Relaxed point defects in RhBi2 (P21/c)

Each is one defect in a periodic cell, named by the atoms that it adds and removes. Nearby atoms may have rearranged, and its site needn't be the most stable one. Unless it was free, the lattice is the bulk crystal's, which may come from another functional.

One Rh vacancy (Bi32Rh15), relaxed in r2SCAN+rVV10:
47
Lattice="-3.695 6.8287 -6.2066 -3.695 -6.8287 -6.2066 -13.8457 0 -0.044" pbc="T T T"
Rh -13.369 -0.012 -10.67
Bi -17.934 -0.955 -10.474
Bi -10.858 -0.967 -10.402
Bi -14.535 -2.43 -10.157
Bi -7.629 -2.428 -10.101
Bi -17.345 2.444 -8.562
Bi -7.13 0.952 -8.456
Bi -10.429 2.444 -8.526
Bi -14.074 0.953 -8.273
Rh -18.471 0.015 -7.994
Rh -11.569 0.002 -8.003
Rh -14.952 -3.398 -7.575
Rh -14.945 3.403 -7.57
Rh -8.022 3.393 -7.578
Rh -8.035 -3.415 -7.538
Bi -12.45 -2.445 -7.299
Bi -5.539 -2.433 -7.279
Bi -12.45 4.386 -7.294
Bi -5.521 4.37 -7.262
Bi -9.15 -0.932 -7.052
Bi -16.099 -0.974 -7.027
Bi -16.016 5.836 -7.002
Bi -9.175 5.854 -7.029
Bi -12.086 -5.897 -5.424
Bi -12.064 0.966 -5.436
Bi -5.139 0.96 -5.423
Bi -5.088 -5.822 -5.322
Bi -15.701 -4.421 -5.222
Bi -8.786 -4.393 -5.158
Bi -8.788 2.44 -5.194
Bi -15.724 2.456 -5.172
Rh -13.209 -3.426 -4.924
Rh -6.291 -3.412 -4.887
Rh -13.223 3.423 -4.913
Rh -6.285 3.385 -4.894
Rh -9.671 -0.003 -4.473
Rh -2.74 -0.003 -4.416
Bi -14.077 -0.974 -4.16
Bi -7.169 -0.963 -4.18
Bi -3.869 -2.451 -3.927
Bi -10.817 -2.441 -3.924
Bi -6.721 2.448 -2.321
Bi -13.651 2.461 -2.337
Bi -10.37 0.978 -2.088
Bi -3.406 0.967 -1.997
Rh -7.87 0.013 -1.788
Rh -14.727 0.001 -1.718

One Bi vacancy (Bi31Rh16), relaxed in r2SCAN+rVV10:
47
Lattice="-3.695 6.8287 -6.2066 -3.695 -6.8287 -6.2066 -13.8457 0 -0.044" pbc="T T T"
Rh -13.351 -0.019 -10.681
Rh -6.423 0.006 -10.645
Bi -17.779 -0.964 -10.416
Bi -10.831 -0.964 -10.42
Bi -14.501 -2.442 -10.12
Bi -7.599 -2.422 -10.096
Bi -17.37 2.441 -8.57
Bi -10.437 2.427 -8.532
Bi -14.083 0.945 -8.282
Bi -7.152 0.973 -8.257
Rh -18.501 -0.004 -8.025
Rh -11.573 -0.013 -8.01
Rh -14.972 3.412 -7.593
Rh -14.973 -3.419 -7.543
Rh -8.043 -3.408 -7.549
Rh -8.133 3.365 -7.521
Bi -5.63 4.362 -7.4
Bi -12.46 -2.462 -7.309
Bi -12.466 4.374 -7.303
Bi -5.509 -2.463 -7.196
Bi -9.186 5.835 -7.055
Bi -16.121 -0.967 -7.014
Bi -9.171 -0.967 -7.013
Bi -16.132 5.859 -7.039
Bi -12.061 -5.865 -5.439
Bi -5.098 -5.852 -5.441
Bi -12.009 0.958 -5.44
Bi -5.085 0.963 -5.409
Bi -8.778 -4.393 -5.17
Bi -15.689 2.503 -5.182
Bi -15.854 -4.15 -5.065
Bi -8.762 2.437 -5.146
Rh -13.198 -3.43 -4.927
Rh -13.164 3.402 -4.902
Rh -6.248 3.407 -4.92
Rh -6.323 -3.489 -4.846
Rh -16.487 0.085 -4.494
Rh -9.618 -0.024 -4.439
Bi -14.04 -0.958 -4.22
Bi -7.086 -1.017 -4.141
Bi -10.807 -2.447 -3.931
Bi -13.656 2.446 -2.328
Bi -6.728 2.448 -2.341
Bi -3.452 0.975 -2.061
Bi -10.398 0.963 -2.044
Rh -14.807 -0.006 -1.845
Rh -7.886 0.011 -1.793
